Relaxed structures: Fd-3m La2Sn2O7(100) on Cmce Bi2TeO6(010)

1 cell of La2Sn2O7(100) on 2 of Bi2TeO6(010), with [01-1] along [10-1]; the film is strained by +0.4% and +0.2% in the plane and −0.2% along its normal. The learned potential PET-MAD placed the film on the substrate, for up to three pairs of terminations. DFT then relaxed up to 6 Å on each side of the interface, with the rest of the substrate held and the rest of the film rigid, and the same atoms of each slab alone.

The interface (24 Bi, 14 La, 121 O, 14 Sn and 12 Te atoms), relaxed in r2SCAN+rVV10:
185
Lattice="5.362 5.3732 0 -5.362 5.3732 0 0 0 60.48" pbc="T T F"
O -1.409 1.718 7.333
O -4.091 6.346 7.335
O 1.271 6.346 7.335
O -1.409 7.091 7.333
Bi 0.225 2.377 8.392
Bi -2.455 5.683 8.384
Bi 2.907 5.683 8.384
Bi 0.225 7.751 8.392
O -0.152 0.562 9.657
O -0.152 5.935 9.657
O -2.833 7.492 9.66
O 2.529 7.492 9.66
O -1.135 3.772 10.976
O -3.817 4.285 10.975
O 1.545 4.285 10.975
O -1.135 9.145 10.976
Te 2.643 2.679 11.467
Te -0.037 5.378 11.466
Te 5.325 5.378 11.466
Te 2.643 8.053 11.467
O 1.063 1.587 11.93
O -1.618 6.473 11.933
O 3.744 6.473 11.933
O 1.063 6.96 11.93
O -2.681 3.08 13.304
O 2.681 3.08 13.304
O 0 4.98 13.304
O 0 10.353 13.304
Bi 0 2.739 14.318
Bi -2.681 5.321 14.318
Bi 2.681 5.321 14.318
Bi 0 8.112 14.318
O -1.341 1.343 15.624
O 1.341 1.343 15.624
O -4.022 4.03 15.585
O -1.341 4.03 15.585
O 1.341 4.03 15.585
O 4.021 4.03 15.585
O -1.341 6.717 15.624
O 1.341 6.717 15.624
Bi 0 0.052 16.891
Bi 0 5.425 16.891
Bi -2.681 8.008 16.891
Bi 2.681 8.008 16.891
O 0 2.293 17.905
O -2.681 5.766 17.905
O 2.681 5.766 17.905
O 0 7.667 17.905
O -4.021 4.03 19.286
O -1.341 4.03 19.286
O 1.341 4.03 19.286
O 4.022 4.03 19.286
Te 0 2.687 19.727
Te -2.681 5.373 19.727
Te 2.681 5.373 19.727
Te 0 8.06 19.727
O -1.341 1.343 20.169
O 1.341 1.343 20.169
O -1.341 6.717 20.169
O 1.341 6.717 20.169
O 0 3.08 21.549
O -2.681 4.98 21.549
O 2.681 4.98 21.549
O 0 8.453 21.549
Bi -2.681 2.739 22.563
Bi 2.681 2.739 22.563
Bi 0 5.321 22.563
Bi 0 10.695 22.563
O -4.022 4.03 23.831
O -1.341 4.03 23.831
O 1.341 4.03 23.831
O 4.021 4.03 23.831
O -1.341 1.343 23.869
O 1.341 1.343 23.869
O -1.341 6.717 23.869
O 1.341 6.717 23.869
Bi 0 2.635 25.137
Bi -2.681 5.425 25.137
Bi 2.681 5.425 25.137
Bi 0 8.008 25.137
O 0 0.393 26.151
O 0 5.766 26.151
O -2.681 7.667 26.151
O 2.681 7.667 26.151
O 1.601 4.298 27.543
O -1.067 3.779 27.602
O -3.71 4.262 27.57
O -1.071 9.17 27.6
Te -2.65 2.675 27.978
Te -5.309 5.372 28.002
Te 0.019 5.389 27.957
Te -2.644 8.07 27.993
O 1.099 1.644 28.333
O -1.575 6.428 28.402
O 3.816 6.467 28.409
O 1.129 6.963 28.437
O 2.587 3.137 29.808
O 0.078 4.895 29.783
O 0.262 10.326 29.797
O -2.507 3.066 29.854
Bi 2.317 5.698 30.735
Bi 0.288 2.969 30.752
Bi -2.924 4.99 30.867
O -1.127 4.123 32.05
O 1.574 4.031 32.086
O 4.004 5.784 32.134
O 1.109 6.685 32.19
O -4.025 4.27 32.427
Bi -0.756 9.137 32.565
Sn 0.35 5.186 33.418
La -2.158 2.274 33.504
O -0.988 6.307 34.388
O -0.172 3.564 34.537
O -1.183 9.274 34.631
O 1.808 5.875 34.699
O -3.308 3.484 34.956
O -0.934 1.212 35.359
La 0.345 7.828 35.941
La -2.323 5.133 36.009
Sn 3.162 5.129 36.025
Sn 0.305 2.529 36.195
O 1.821 3.725 36.838
O -4.084 6.475 37.283
O -0.967 3.448 37.419
O 2.259 6.437 37.409
O -0.953 6.481 37.4
O -0.94 9.633 37.391
O -3.646 3.804 37.905
Sn -2.312 2.473 38.716
Sn -4.965 5.138 38.716
La 0.419 5.213 38.722
La -2.247 7.839 38.72
O -0.947 1.125 39.568
O -1.427 3.817 40.04
O 1.736 3.809 40.045
O -3.634 6.016 40.048
O 1.739 6.98 40.048
O -0.466 9.177 40.04
O -0.947 6.497 40.522
La 0.394 2.467 41.38
Sn -2.287 5.154 41.381
La 3.074 5.155 41.38
Sn 0.393 7.84 41.38
O -3.627 3.809 42.239
O -0.947 1.123 42.716
O -0.941 4.292 42.713
O -3.147 6.489 42.722
O 1.254 6.503 42.72
O -0.952 8.701 42.712
O 1.735 3.812 43.192
La -2.288 2.466 44.051
La -4.968 5.152 44.052
Sn 0.393 5.154 44.052
Sn -2.288 7.841 44.051
O -0.947 6.498 44.911
O -3.626 3.809 45.388
O -0.466 3.804 45.384
O 1.728 6.016 45.392
O -3.623 6.98 45.391
O -1.427 9.191 45.383
O -0.947 1.124 45.866
Sn 0.418 2.474 46.702
Sn 3.066 5.124 46.698
La 0.348 7.811 46.715
La -2.307 5.245 46.769
O 1.739 3.804 47.549
O -4.221 6.355 47.874
O -0.962 9.583 47.965
O -0.842 3.406 48.148
O 2.195 6.418 48.2
O -0.887 6.479 48.163
O -3.536 3.753 48.453
Sn -4.995 5.066 49.242
Sn -2.198 2.465 49.27
La 0.544 4.998 49.447
La -1.94 7.958 49.787
O -0.976 1.081 50.071
O -3.626 6.017 50.435
O -0.194 9.09 50.581
O 1.398 3.397 50.902
O -0.873 6.026 51.075
O -1.955 3.253 51.18
Sn -2.46 5.093 51.757
La 0.278 1.835 51.927
O -3.542 5.896 53.141

The strained slab of Fd-3m La2Sn2O7(100) alone (14 La, 49 O and 14 Sn atoms), relaxed in r2SCAN+rVV10:
77
Lattice="5.362 5.3732 0 -5.362 5.3732 0 0 0 34.56" pbc="T T F"
O 1.626 5.878 6.85
La 3.179 7.215 8.063
Sn 0.557 5.082 8.239
O 0.06 3.247 8.825
O -1.024 6.012 8.926
O -3.314 3.413 9.096
O 3.638 3.708 9.424
O 1.714 6.009 9.559
O -0.94 1.091 9.927
La 0.037 7.949 10.211
La -2.44 5.006 10.557
Sn 0.289 2.46 10.734
Sn 3.086 5.066 10.757
O 1.624 3.75 11.547
O -4.106 6.416 11.805
O -1.016 6.475 11.836
O -1.064 3.396 11.859
O -0.942 9.584 12.028
O 2.308 6.354 12.12
O -3.647 3.801 12.449
La 0.397 5.236 13.239
Sn -2.329 2.469 13.297
Sn -4.975 5.115 13.303
La -2.259 7.807 13.282
O -0.961 1.119 14.134
O -1.441 3.812 14.606
O 1.722 3.804 14.612
O -3.648 6.01 14.615
O 1.726 6.975 14.614
O -0.48 9.172 14.607
O -0.961 6.491 15.089
La 0.381 2.461 15.947
Sn -2.301 5.148 15.947
La 3.06 5.15 15.946
Sn 0.379 7.834 15.947
O -3.64 3.804 16.805
O -0.961 1.117 17.282
O -0.955 4.287 17.28
O -3.161 6.484 17.288
O 1.24 6.497 17.287
O -0.966 8.696 17.279
O 1.722 3.807 17.758
La -2.302 2.461 18.617
La -4.982 5.147 18.618
Sn 0.379 5.149 18.618
Sn -2.302 7.835 18.618
O -0.961 6.493 19.478
O -0.48 3.798 19.95
O -1.441 9.185 19.95
O -3.64 3.804 19.955
O 1.714 6.01 19.958
O -3.637 6.975 19.958
O -0.961 1.118 20.432
Sn 0.404 2.469 21.269
Sn 3.053 5.118 21.265
La -2.321 5.24 21.335
La 0.334 7.805 21.282
O 1.726 3.799 22.115
O -4.234 6.349 22.441
O -0.976 9.578 22.532
O -0.855 3.4 22.714
O -0.901 6.473 22.73
O 2.182 6.413 22.767
O -3.55 3.748 23.019
Sn -2.212 2.459 23.836
Sn -5.009 5.061 23.808
La 0.53 4.992 24.014
La -1.954 7.953 24.354
O -0.99 1.076 24.638
O -3.64 6.012 25.001
O -0.208 9.085 25.148
O 1.384 3.392 25.468
O -0.887 6.021 25.642
O -1.969 3.247 25.746
Sn -2.474 5.088 26.324
La 0.264 1.83 26.493
O -3.555 5.891 27.708

The interface (24 Bi, 14 La, 121 O, 14 Sn and 12 Te atoms), relaxed in r2SCAN+rVV10:
185
Lattice="5.362 5.3732 0 -5.362 5.3732 0 0 0 60.48" pbc="T T F"
O -1.409 1.718 7.166
O -4.091 6.346 7.168
O 1.271 6.346 7.168
O -1.409 7.091 7.166
Bi 0.225 2.377 8.225
Bi -2.455 5.683 8.217
Bi 2.907 5.683 8.217
Bi 0.225 7.751 8.225
O -0.152 0.562 9.49
O -0.152 5.935 9.49
O -2.833 7.492 9.493
O 2.529 7.492 9.493
O -1.135 3.772 10.809
O -3.817 4.285 10.808
O 1.545 4.285 10.808
O -1.135 9.145 10.809
Te 2.643 2.679 11.3
Te -0.037 5.378 11.299
Te 5.325 5.378 11.299
Te 2.643 8.053 11.3
O 1.063 1.587 11.763
O -1.618 6.473 11.766
O 3.744 6.473 11.766
O 1.063 6.96 11.763
O -2.681 3.08 13.137
O 2.681 3.08 13.137
O 0 4.98 13.137
O 0 10.353 13.137
Bi 0 2.739 14.151
Bi -2.681 5.321 14.151
Bi 2.681 5.321 14.151
Bi 0 8.112 14.151
O -4.022 4.03 15.418
O -1.341 4.03 15.418
O 1.341 4.03 15.418
O 4.021 4.03 15.418
O -1.341 1.343 15.457
O 1.341 1.343 15.457
O -1.341 6.717 15.457
O 1.341 6.717 15.457
Bi 0 0.052 16.724
Bi 0 5.425 16.724
Bi -2.681 8.008 16.724
Bi 2.681 8.008 16.724
O 0 2.293 17.739
O -2.681 5.766 17.739
O 2.681 5.766 17.739
O 0 7.667 17.739
O -4.021 4.03 19.119
O -1.341 4.03 19.119
O 1.341 4.03 19.119
O 4.022 4.03 19.119
Te 0 2.687 19.56
Te -2.681 5.373 19.56
Te 2.681 5.373 19.56
Te 0 8.06 19.56
O -1.341 1.343 20.002
O 1.341 1.343 20.002
O -1.341 6.717 20.002
O 1.341 6.717 20.002
O 0 3.08 21.382
O -2.681 4.98 21.382
O 2.681 4.98 21.382
O 0 8.453 21.382
Bi -2.681 2.739 22.396
Bi 2.681 2.739 22.396
Bi 0 5.321 22.396
Bi 0 10.695 22.396
O -1.341 1.343 23.702
O 1.341 1.343 23.702
O -4.022 4.03 23.664
O -1.341 4.03 23.664
O 1.341 4.03 23.664
O 4.021 4.03 23.664
O -1.341 6.717 23.702
O 1.341 6.717 23.702
Bi 0 2.635 24.97
Bi -2.681 5.425 24.97
Bi 2.681 5.425 24.97
Bi 0 8.008 24.97
O 0 0.393 25.984
O 0 5.766 25.984
O -2.681 7.667 25.984
O 2.681 7.667 25.984
O -1.069 3.785 27.381
O -3.741 4.303 27.412
O 1.632 4.28 27.388
O -1.074 9.181 27.414
Te 0.017 0.023 27.827
Te -2.65 2.707 27.793
Te 0.053 5.379 27.826
Te -2.65 8.061 27.811
O 1.125 1.611 28.231
O -1.568 6.444 28.217
O 1.136 7.024 28.221
O 3.803 6.506 28.299
O 2.81 3.046 29.647
O -2.573 3.259 29.627
O 0.119 4.933 29.62
O 0.142 10.325 29.654
Bi -2.901 5.23 30.555
Bi -0.434 2.792 30.883
Bi 0.029 8.089 30.893
Bi 2.655 4.785 31.006
O -1.361 4.504 31.828
O -3.907 3.981 31.916
O 1.225 3.615 32.056
O -1.366 9.031 32.101
O -1.615 1.772 32.39
O 0.863 6.877 32.479
Sn 2.293 8.031 33.43
La 0.08 4.994 33.623
O 1.182 9.198 34.703
O -1.527 3.359 34.842
O -1.378 6.373 34.929
O 1.784 6.481 34.866
O 1.111 3.888 35.614
La -0.275 7.958 36.005
La -2.932 5.267 36.053
Sn -0.383 2.751 36.365
Sn 2.266 5.358 36.406
O 3.748 6.634 37.089
O 0.999 1.745 37.472
O 3.274 3.985 37.482
O -1.26 4.035 37.612
O 0.96 6.257 37.611
O 1.001 9.355 37.554
O -1.702 6.694 38.068
Sn 2.347 2.642 38.868
La 5.053 5.319 38.862
Sn -0.389 5.389 38.925
La 2.286 8.074 38.921
O 0.987 4.008 39.741
O -1.689 4.491 40.221
O -3.894 6.687 40.213
O 0.507 6.701 40.213
O 3.67 6.693 40.218
O -1.7 8.899 40.221
O 0.986 9.38 40.695
La -0.354 2.666 41.552
Sn -3.036 5.35 41.553
La 2.328 5.35 41.553
Sn -0.354 8.037 41.554
O -1.693 6.692 42.411
O -2.175 4.013 42.893
O 0.987 4.006 42.889
O -4.381 6.212 42.885
O 0.992 7.176 42.886
O -1.213 9.373 42.894
O 3.669 6.696 43.364
La 2.327 2.663 44.225
La -0.354 5.35 44.223
Sn 5.008 5.351 44.224
Sn 2.326 8.037 44.225
O 0.987 9.382 45.084
O 0.507 1.328 45.556
O -1.7 3.526 45.564
O 3.673 4.491 45.564
O -1.693 6.693 45.561
O 1.468 6.687 45.556
O 0.986 4.007 46.038
Sn 2.362 5.384 46.846
Sn -0.37 2.651 46.913
La -3.064 5.324 46.937
La -0.327 8.063 46.876
O 3.674 6.7 47.716
O 3.224 4.035 48.147
O 1.013 6.247 48.145
O 0.966 9.36 48.228
O 0.95 1.774 48.344
O -1.243 3.973 48.346
O -1.779 6.611 48.697
Sn 2.339 2.775 49.426
Sn -0.245 5.366 49.427
La 4.897 5.263 49.731
La 2.242 7.926 49.732
O 0.949 3.973 50.359
O 0.306 6.651 50.813
O -1.737 8.697 50.812
O 3.381 6.405 50.943
O 1.011 9.401 51.101
Sn -0.182 8.216 52.283
La 2.161 5.193 52.448
O 3.965 4.021 53.284
O 0.986 7.003 53.29

The strained slab of Fd-3m La2Sn2O7(100) alone (14 La, 49 O and 14 Sn atoms), relaxed in r2SCAN+rVV10:
77
Lattice="5.362 5.3732 0 -5.362 5.3732 0 0 0 34.56" pbc="T T F"
O -2.008 4.026 6.893
O 0.956 7 6.89
La -0.18 5.168 7.749
Sn 2.154 8.199 7.879
O 0.978 9.373 9.075
O -1.416 6.402 9.231
O -1.631 3.299 9.343
O 1.684 6.615 9.339
O 1.022 3.963 9.843
La -2.926 5.245 10.443
La -0.263 7.914 10.444
Sn -0.37 2.758 10.748
Sn 2.225 5.357 10.747
O 3.759 6.594 11.482
O 1.02 1.759 11.833
O 3.221 3.963 11.834
O 1.01 9.344 11.942
O -1.243 4.025 12.022
O 0.961 6.231 12.021
O -1.699 6.688 12.451
La 5.037 5.31 13.233
Sn 2.343 2.636 13.257
Sn -0.388 5.376 13.325
La 2.298 8.056 13.306
O 0.987 3.997 14.131
O -1.689 4.479 14.611
O -3.894 6.676 14.604
O 0.507 6.689 14.603
O 3.67 6.681 14.608
O -1.7 8.888 14.612
O 0.987 9.369 15.086
La -0.354 2.654 15.943
Sn -3.035 5.338 15.944
La 2.329 5.339 15.944
Sn -0.353 8.026 15.944
O -1.692 6.681 16.802
O -2.174 4.002 17.284
O 0.987 3.995 17.279
O -4.38 6.2 17.275
O 0.993 7.164 17.276
O -1.213 9.361 17.285
O 3.669 6.684 17.755
La 2.328 2.651 18.615
La -0.354 5.338 18.614
Sn 5.008 5.34 18.615
Sn 2.327 8.026 18.615
O 0.987 9.37 19.475
O 0.507 1.316 19.946
O 1.468 6.676 19.947
O -1.7 3.514 19.955
O 3.673 4.479 19.955
O -1.692 6.681 19.952
O 0.987 3.995 20.429
Sn 2.363 5.373 21.237
Sn -0.369 2.639 21.304
La -3.063 5.312 21.327
La -0.326 8.052 21.267
O 3.675 6.688 22.107
O 3.224 4.024 22.538
O 1.014 6.236 22.536
O 0.966 9.349 22.618
O 0.95 1.762 22.734
O -1.243 3.962 22.737
O -1.779 6.599 23.087
Sn 2.34 2.763 23.817
Sn -0.244 5.354 23.817
La 4.897 5.252 24.122
La 2.242 7.914 24.123
O 0.95 3.961 24.749
O 0.307 6.639 25.203
O -1.737 8.685 25.202
O 3.381 6.394 25.334
O 1.011 9.39 25.491
Sn -0.182 8.205 26.674
La 2.162 5.182 26.839
O 3.965 4.009 27.675
O 0.986 6.991 27.681
